Relaxed crystal structures

TiSnSb (Fddd), relaxed in PBE:
{"group": "Fddd", "origin": 2, "cell": {"a": 5.504, "b": 9.842, "c": 19.587}, "sites": [["Ti", "16g", 0.125, 0.125, 0.2514], ["Sn", "16f", 0.125, 0.2922, 0.125], ["Sb", "16g", 0.125, 0.125, 0.5475]]}

Ti5Sn2Si (I4/mcm), relaxed in PBE:
{"group": "I4/mcm", "cell": {"a": 10.567, "c": 5.054}, "sites": [["Ti", "4b", 0, 0.5, 0.25], ["Ti", "16k", 0.0719, 0.207, 0], ["Si", "4a", 0, 0, 0.25], ["Sn", "8h", 0.1655, 0.6655, 0]]}

ScTiSn (P63/mmc), relaxed in PBE:
{"group": "P6_3/mmc", "cell": {"a": 4.865, "c": 5.985}, "sites": [["Sc", "2a", 0, 0, 0], ["Ti", "2d", "1/3", "2/3", 0.75], ["Sn", "2c", "1/3", "2/3", 0.25]]}

Ti2NbSn (P42/mmc), relaxed in PBE:
{"group": "P4_2/mmc", "cell": {"a": 5.293, "c": 5.234}, "sites": [["Nb", "2e", 0, 0, 0.25], ["Sn", "2c", 0, 0.5, 0], ["Ti", "4k", 0.252, 0.5, 0.5]]}

Ti2TaSn (P42/mmc), relaxed in PBE:
{"group": "P4_2/mmc", "cell": {"a": 5.248, "c": 5.326}, "sites": [["Ta", "2e", 0, 0, 0.25], ["Sn", "2c", 0, 0.5, 0], ["Ti", "4k", 0.2469, 0.5, 0.5]]}

TiNbVSn (Pmmm), relaxed in PBE:
{"group": "Pmmm", "cell": {"a": 5.096, "b": 5.202, "c": 5.277}, "sites": [["Sn", "1a", 0, 0, 0], ["Sn", "1h", 0.5, 0.5, 0.5], ["Nb", "2j", 0.249, 0, 0.5], ["V", "2o", 0.5, 0.2734, 0], ["Ti", "2r", 0, 0.5, 0.2416]]}

TiRhSn (F-43m), relaxed in PBE:
{"group": "F-43m", "cell": {"a": 6.179}, "sites": [["Ti", "4a", 0, 0, 0], ["Sn", "4b", 0.5, 0.5, 0.5], ["Rh", "4c", 0.25, 0.25, 0.25]]}

TiIrSn (F-43m), relaxed in PBE:
{"group": "F-43m", "cell": {"a": 6.207}, "sites": [["Ti", "4a", 0, 0, 0], ["Sn", "4b", 0.5, 0.5, 0.5], ["Ir", "4c", 0.25, 0.25, 0.25]]}
